Relaxed structures: Ca3Al3Si2TaO14

In Ca3Al3Si2TaO14, one Al atom in 9 was replaced by Ge or Cd. All runs used one cell of 69 atoms, in which the atoms and the lattice relaxed.

Ca3Al3Si2TaO14 (started in P321), relaxed in BEEF-vdW (VASP):
{"group": "P3", "cell": {"a": 8.14, "c": 4.964}, "sites": [["Al", "3d", 0, 0.7407, 0.5], ["Ca", "3d", 0.4215, 0.0001, 0.9999], ["O", "1b", "1/3", "2/3", 0.7812], ["O", "1c", "2/3", "1/3", 0.2188], ["O", "3d", 0.0945, 0.2266, 0.7596], ["O", "3d", 0.1549, 0.6812, 0.322], ["O", "3d", 0.2266, 0.0945, 0.2405], ["O", "3d", 0.4736, 0.3185, 0.6781], ["Si", "1b", "1/3", "2/3", 0.4571], ["Si", "1c", "2/3", "1/3", 0.5429], ["Ta", "1a", 0, 0, 0]]}

Ca3Al3Si2TaO14 (P321), relaxed in r2SCAN+rVV10 (our DFT code):
{"group": "P321", "cell": {"a": 7.985, "c": 4.9}, "sites": [["Al", "3f", 0, 0.2561, 0.5], ["Ca", "3e", 0, 0.5759, 0], ["O", "2d", "1/3", "2/3", 0.2183], ["O", "6g", 0.0901, 0.8629, 0.242], ["O", "6g", 0.155, 0.4709, 0.6816], ["Si", "2d", "1/3", "2/3", 0.5446], ["Ta", "1a", 0, 0, 0]]}

Ge substituting for Al in Ca3Al3Si2TaO14 (P321), 1 in 9, spin-polarized, relaxed in HSE06 (our DFT code):
69
Lattice="8.0319 0.0073 4.9818 -3.987 6.9449 4.9452 -4.0129 -6.9749 4.9665" pbc="T T T"
Al -1.021 -1.784 2.448
Al 2.066 -0.014 2.487
Al -1.033 1.816 2.455
O -2.517 -2.219 3.301
O -0.7 3.32 3.344
O 3.144 -1.106 3.382
O 0.189 -1.569 3.718
O -1.451 0.676 3.715
O 1.255 0.944 3.724
Ca -2.351 -3.975 4.948
Ta -0.034 -0.009 4.902
Ca 4.648 0.004 4.949
Ca -3.445 0.058 4.864
Ta -4.002 -6.956 4.964
Ca 1.705 -2.943 4.959
Ca 1.756 2.891 4.978
Ca -2.306 4.006 4.987
O -1.551 -0.719 5.918
O 3.999 -2.345 6.039
O -3.864 -5.369 6.135
O -4.028 -2.363 6.053
O 0.038 4.605 6.073
O -2.702 6.036 6.131
O 1.222 -0.951 6.151
O 6.594 -0.634 6.153
O 0.172 1.504 6.166
O 3.15 1.091 6.541
O -4.602 3.666 6.525
O -0.804 -5.937 6.583
O 1.504 -4.736 6.594
O -0.685 -3.345 6.585
O -4.809 1.093 6.564
O -2.455 2.205 6.59
O 5.497 2.212 6.57
O 3.348 3.673 6.607
Si -3.96 2.327 7.23
Si 4.004 2.314 7.237
Si 0.006 -4.685 7.263
Al 2.038 0.002 7.4
Al 2.992 -5.166 7.468
Ge -0.962 -1.72 7.451
Al -5.899 0.022 7.462
Al -0.978 1.753 7.479
Al 3.002 5.182 7.476
Si -4.009 -2.334 7.648
Si 4.013 -2.32 7.634
Si 0.034 4.617 7.669
O 3.38 -3.663 8.338
O -2.503 -2.3 8.322
O -4.775 -1.053 8.322
O 3.169 -1.068 8.273
O -0.583 3.251 8.344
O 1.517 4.773 8.356
O -1.387 0.577 8.74
O -6.694 0.92 8.747
O 1.281 0.872 8.737
O 2.592 -6.302 8.757
O -3.971 2.335 8.827
O 3.996 2.279 8.834
O 4.207 5.387 8.75
O -0.017 -4.718 8.855
O 0.192 -1.716 8.982
Ca -3.35 -0.022 9.941
Ca 1.712 2.925 9.931
Ca 1.807 -2.955 10.017
Ta 0.052 -0.04 9.994
O 1.355 -0.917 11.189
O -1.416 -0.632 11.173
O 0.221 1.56 11.158

Ge substituting for Al in Ca3Al3Si2TaO14 (P321), 1 in 9, spin-polarized, relaxed in r2SCAN (our DFT code):
69
Lattice="8.017 0.0064 4.9753 -3.9799 6.9308 4.9378 -4.0046 -6.9608 4.9599" pbc="T T T"
Al -1.02 -1.78 2.445
Al 2.064 -0.012 2.484
Al -1.029 1.809 2.45
O -2.51 -2.202 3.31
O -0.693 3.305 3.348
O 3.133 -1.103 3.389
O 0.197 -1.573 3.712
O -1.46 0.666 3.704
O 1.253 0.955 3.715
Ca -2.343 -3.961 4.942
Ta -0.033 -0.008 4.893
Ca 4.636 0.003 4.947
Ca -3.443 0.05 4.86
Ta -3.992 -6.941 4.957
Ca 1.703 -2.941 4.953
Ca 1.75 2.892 4.971
Ca -2.298 3.993 4.978
O -1.553 -0.72 5.917
O -4.015 -2.351 6.042
O 3.991 -2.337 6.032
O -3.846 -5.35 6.127
O 6.574 -0.628 6.148
O 0.038 4.595 6.064
O -2.695 6.012 6.126
O 1.215 -0.962 6.15
O 0.183 1.506 6.16
O -4.809 1.089 6.542
O 3.135 1.089 6.523
O -4.588 3.662 6.509
O -0.808 -5.92 6.565
O 1.505 -4.731 6.575
O -0.678 -3.33 6.567
O -2.451 2.192 6.569
O 5.489 2.194 6.55
O 3.351 3.672 6.584
Si 0.008 -4.674 7.248
Si -3.954 2.318 7.215
Si 3.996 2.308 7.22
Ge -0.96 -1.714 7.44
Al 2.033 0.001 7.392
Al 2.988 -5.156 7.458
Al -5.889 0.02 7.453
Al -0.978 1.75 7.467
Al 2.998 5.17 7.466
Si -4.002 -2.331 7.64
Si 4.006 -2.316 7.63
Si 0.032 4.607 7.665
O 3.379 -3.662 8.338
O -2.494 -2.289 8.319
O -4.773 -1.054 8.32
O 3.154 -1.07 8.273
O -0.58 3.239 8.343
O 1.516 4.767 8.353
O 2.577 -6.296 8.742
O -1.393 0.566 8.72
O -6.68 0.932 8.732
O 1.279 0.882 8.724
O 4.21 5.369 8.735
O -0.01 -4.699 8.844
O -3.961 2.326 8.815
O 3.99 2.277 8.821
O 0.194 -1.715 8.96
Ca -3.347 -0.02 9.925
Ca 1.715 2.921 9.917
Ca 1.798 -2.958 10
Ta 0.053 -0.04 9.983
O 0.233 1.561 11.148
O 1.35 -0.932 11.18
O -1.424 -0.625 11.162

Ge substituting for Al in Ca3Al3Si2TaO14 (P321), 1 in 9, spin-polarized, relaxed in r2SCAN+rVV10 (our DFT code):
69
Lattice="7.9813 0.008 4.9678 -3.9602 6.8999 4.9296 -3.9876 -6.9313 4.9516" pbc="T T T"
Al -1.012 -1.764 2.441
Al -1.016 1.794 2.448
Al 2.045 -0.01 2.479
O -2.497 -2.188 3.311
O 3.115 -1.094 3.389
O -0.682 3.285 3.35
O 0.206 -1.569 3.705
O -1.465 0.65 3.695
O 1.239 0.968 3.702
Ta -3.974 -6.911 4.948
Ca -2.321 -3.94 4.933
Ca 1.697 -2.935 4.946
Ca -3.437 0.044 4.853
Ta -0.034 -0.007 4.883
Ca 4.608 0.001 4.941
Ca 1.745 2.889 4.964
Ca -2.285 3.966 4.968
O -1.552 -0.714 5.911
O -3.996 -2.337 6.03
O 3.972 -2.326 6.021
O -3.817 -5.323 6.115
O 1.203 -0.971 6.141
O 6.537 -0.613 6.141
O 0.041 4.578 6.052
O -2.687 5.971 6.118
O 0.2 1.498 6.157
O -0.815 -5.891 6.547
O -4.792 1.081 6.525
O 3.12 1.08 6.508
O 5.472 2.185 6.536
O -4.566 3.651 6.491
O 1.503 -4.716 6.556
O -0.671 -3.307 6.553
O -2.434 2.176 6.555
O 3.339 3.664 6.567
Si 0.01 -4.653 7.234
Si -3.935 2.306 7.2
Si 3.98 2.3 7.206
Al 2.978 -5.142 7.446
Ge -0.95 -1.696 7.429
Al -5.872 0.019 7.44
Al 2.014 0.002 7.377
Al -0.965 1.736 7.459
Al 2.992 5.157 7.456
Si -3.983 -2.32 7.629
Si 3.986 -2.306 7.62
Si 0.034 4.59 7.653
O 3.365 -3.651 8.329
O -2.478 -2.27 8.311
O -4.758 -1.051 8.314
O 3.13 -1.066 8.267
O -0.573 3.222 8.336
O 1.513 4.754 8.348
O 2.556 -6.28 8.725
O -1.394 0.552 8.705
O -6.654 0.94 8.715
O 1.266 0.889 8.707
O 4.209 5.344 8.719
O -0.009 -4.679 8.829
O -3.946 2.315 8.8
O 3.975 2.271 8.808
O 0.197 -1.711 8.943
Ca -3.34 -0.023 9.91
Ca 1.713 2.915 9.9
Ca 1.795 -2.952 9.982
Ta 0.053 -0.041 9.969
O -1.425 -0.61 11.149
O 0.251 1.555 11.136
O 1.339 -0.944 11.167

Cd substituting for Al in Ca3Al3Si2TaO14 (P321), 1 in 9, spin-polarized, relaxed in HSE06 (our DFT code):
69
Lattice="8.1408 -0.004 5.0061 -4.0205 6.9692 4.9192 -4.028 -6.9904 4.9432" pbc="T T T"
Al -1.024 -1.775 2.445
Al -1.111 1.828 2.407
Al 2.145 -0.062 2.479
O -2.523 -2.22 3.291
O -0.848 3.338 3.278
O 3.133 -1.153 3.469
O 0.16 -1.558 3.749
O -1.435 0.685 3.695
O 1.309 0.927 3.693
Ca -3.512 0.094 4.833
Ca 4.729 0.008 4.946
Ta 0.004 0.062 4.85
Ca 1.911 2.873 4.916
Ca -2.34 -3.96 4.961
Ca 1.589 -3.014 4.97
Ca -2.333 4.066 4.961
O -1.602 -0.524 5.86
O 4.123 -2.35 6.039
O -3.932 -5.341 6.087
O -3.997 -2.324 6.072
O 0.21 1.571 6.105
O -0.045 4.671 6.11
O -2.767 6.079 6.127
O 1.169 -0.923 6.214
O 6.686 -0.623 6.187
O -0.611 -3.474 6.427
O -0.7 -6.081 6.543
O 3.184 1.077 6.522
O -2.457 2.249 6.538
O 5.528 2.164 6.532
O -4.62 3.701 6.493
O 1.582 -4.796 6.584
O -4.818 1.119 6.552
O 3.388 3.663 6.634
Si 0.05 -4.76 7.181
Si 4.047 2.295 7.227
Si -3.959 2.362 7.189
Al 2.113 -0.012 7.424
Al -0.973 1.775 7.401
Al 3.06 -5.167 7.47
Cd -0.858 -1.596 7.455
Al -5.894 0.057 7.469
Al 3.026 5.174 7.491
Si 4.124 -2.33 7.628
Si -4.044 -2.347 7.677
Si -0.001 4.617 7.701
O 3.469 -3.664 8.331
O -4.849 -1.065 8.328
O 3.277 -1.072 8.258
O -0.587 3.222 8.35
O 1.508 4.795 8.335
O -2.635 -2.331 8.477
O -1.271 0.474 8.604
O 2.673 -6.316 8.75
O -6.742 0.945 8.72
O -0.022 -4.785 8.778
O 1.379 0.889 8.751
O 4.069 2.242 8.821
O -3.933 2.378 8.776
O 4.224 5.399 8.766
O 0.454 -1.72 9.043
Ta 4.108 -6.957 9.949
Ca -3.301 -0.254 9.921
Ca 1.742 2.965 9.935
Ta 0.177 -0.056 10.006
Ca 2.008 -2.951 10.069
O -1.327 -0.679 11.12
O 0.258 1.561 11.13
O 1.472 -0.874 11.202

Cd substituting for Al in Ca3Al3Si2TaO14 (P321), 1 in 9, spin-polarized, relaxed in PBEsol (our DFT code):
69
Lattice="8.0902 -0.0132 5.0053 -3.9977 6.9293 4.909 -3.9976 -6.9556 4.9465" pbc="T T T"
Al -0.997 -1.733 2.447
Al -1.083 1.785 2.399
Al 2.099 -0.064 2.499
O -2.489 -2.195 3.32
O -0.85 3.295 3.298
O 3.109 -1.136 3.505
O -1.449 0.612 3.658
O 1.262 0.964 3.685
O 0.202 -1.57 3.759
Ca -3.474 0.091 4.823
Ca -2.329 -3.936 4.941
Ta -0.011 0.04 4.875
Ca 1.898 2.837 4.925
Ca 1.601 -3.007 4.971
Ca 4.692 -0.001 4.953
Ca -2.325 4.033 4.952
O -1.598 -0.457 5.9
O 4.103 -2.357 6.038
O -3.856 -5.307 6.083
O -3.961 -2.32 6.069
O 0.261 1.558 6.124
O -0.061 4.651 6.102
O -2.784 6.003 6.139
O 1.184 -0.964 6.198
O 6.615 -0.595 6.181
O -0.609 -3.464 6.394
O -0.703 -6.071 6.53
O -4.796 1.102 6.512
O 3.164 1.063 6.495
O 5.516 2.133 6.492
O -2.434 2.244 6.507
O -4.607 3.691 6.461
O 1.594 -4.783 6.564
O 3.386 3.655 6.594
Si 0.055 -4.747 7.173
Si 4.037 2.28 7.211
Si -3.942 2.351 7.17
Al -5.881 0.05 7.445
Al 2.085 -0.016 7.416
Al -0.966 1.743 7.397
Al 3.063 -5.171 7.475
Cd -0.872 -1.611 7.451
Al 3.022 5.16 7.479
Si 4.105 -2.326 7.64
Si -4.02 -2.348 7.685
Si -0.004 4.59 7.705
O -4.836 -1.062 8.341
O 3.251 -1.065 8.278
O 1.514 4.76 8.346
O 3.457 -3.669 8.361
O -0.593 3.195 8.368
O -2.614 -2.329 8.517
O -1.301 0.469 8.629
O 2.636 -6.333 8.742
O 1.356 0.92 8.735
O -6.713 0.967 8.698
O -0.017 -4.76 8.783
O 4.063 2.233 8.817
O -3.918 2.353 8.772
O 4.244 5.352 8.75
O 0.491 -1.704 9.004
Ta 4.092 -6.931 9.949
Ca -3.289 -0.267 9.915
Ca 1.739 2.95 9.926
Ta 0.165 -0.051 9.985
Ca 1.993 -2.954 10.066
O -1.34 -0.654 11.114
O 0.314 1.545 11.138
O 1.436 -0.93 11.191
